Relaxed crystal structures

KLiWO4 (P63), relaxed in r2SCAN+rVV10:
{"group": "P6_3", "cell": {"a": 5.388, "c": 9.419}, "sites": [["K", "2a", 0, 0, 0.016], ["W", "2b", "1/3", "2/3", 0.2408], ["Li", "2b", "1/3", "2/3", 0.8532], ["O", "2b", "1/3", "2/3", 0.0524], ["O", "6c", 0.3355, 0.3546, 0.3004]]}

KLi(OH)2·H2O (Cc), relaxed in r2SCAN+rVV10:
{"group": "Cc", "cell": {"a": 6.773, "b": 9.28, "c": 5.165, "beta": 94.5}, "sites": [["K", "4a", 0.829, 0.2931, 0], ["Li", "4a", 0.004, 0.0002, 0.2469], ["O", "4a", 0.1658, 0.1056, 0.0127], ["O", "4a", 0.8654, 0.8807, 0.9829], ["O", "4a", 0.5437, 0.0867, -0.0734], ["H", "4a", 0.4067, 0.0738, -0.0162], ["H", "4a", 0.6292, 0.0083, -0.0072], ["H", "4a", 0.1962, 0.2075, -0.0005], ["H", "4a", 0.4389, 0.292, 0.0011]]}

KLi2(OH)3 (Ama2), relaxed in r2SCAN+rVV10:
{"group": "Ama2", "cell": {"a": 5.016, "b": 9.045, "c": 7.292}, "sites": [["K", "4b", 0.25, 0.6906, 0.98], ["Li", "4a", 0, 0, 0.8278], ["Li", "4a", 0, 0, 0.1649], ["O", "4b", 0.25, 0.8843, 0.6929], ["O", "4b", 0.25, 0.1011, -0.0011], ["O", "4b", 0.25, 0.8899, 0.3016], ["H", "4b", 0.25, 0.7857, 0.3306], ["H", "4b", 0.25, 0.1928, 0.0692], ["H", "4b", 0.25, 0.9034, 0.5616]]}
